Monoclinic CsAgAu2Se2 from first principles

This crystal was modelled from CsAgAu2Se2 (C2/m; itself a constructed crystal) by rearranging the Ag and Au atoms into a pattern of space group C2/c.

Method
r2SCAN: meta-GGA DFT (VASP), gave the structure
HSE06: hybrid DFT (VASP), relaxed for itself
PBEsol: plane-wave DFT (VASP), relaxed for itself

Computing times, on virtual CPUs of a shared AMD EPYC server
Method | k-points | One run
r2SCAN (VASP) | 5×5×5 | not given
r2SCAN (GPAW) | 5×5×5 | 14 min on 8 CPUs
PBEsol (VASP) | 5×5×5 | not given
MS0 (VASP) | 5×5×5 | not given
HSE06 (VASP) | 2×2×2 | not given
One run is the wall time to compute the 12-atom cell from scratch, at fixed geometry with those k-points, plus any analysis of its bands, orbitals and charges, which differs between methods. Semilocal runs correct the energies, forces and stresses of HSE06 (VASP) for a coarse k-mesh, and a single run's time leaves them out.

The HSE06 k-mesh is coarse, which can put its gap about 0.1 eV off.

Structure
The crystal is monoclinic (C2/c). Its primitive cell in POSCAR format:
CsAgAu2Se2
1.0
-3.1859 -5.1218 0
6.1628 -0.2817 6.1152
-6.2996 0.3668 5.5354
Se Au Cs Ag
4 4 2 2
Direct
0.3418 0.7311 0.0631
0.3262 0.2311 0.5631
0.6738 0.7689 0.4369
0.6582 0.2689 0.9369
0.4886 0.75 0.75
0.5114 0.25 0.25
0 0 0.5
0.5 0.5 0
0 0 0
0 0.5 0.5
0 0.5 0
0.5 0 0.5

Properties
Band gap (eV): r2SCAN gives 1.96, HSE06 gives 2.72, PBEsol gives 1.39
Formation energy (eV/atom): r2SCAN gives −0.551, HSE06 gives −0.577, PBEsol gives −0.409
Volume per atom (Å³): r2SCAN gives 32.01, HSE06 gives 34.82, PBEsol gives 30.55
Harmonic-mean electron mass (m_e): PBEsol gives 0.396
Harmonic-mean hole mass (m_e): r2SCAN gives 0.51, PBEsol gives 0.42

In r2SCAN the gap is indirect; the valence edge is mainly Au d and Se p.

Stability
At 0 K, the machine-learned potential SevenNet-l3i5 finds a vibration that is very soft or unstable. In r2SCAN another ordering, of space group C2/m, lies 3 meV/atom lower.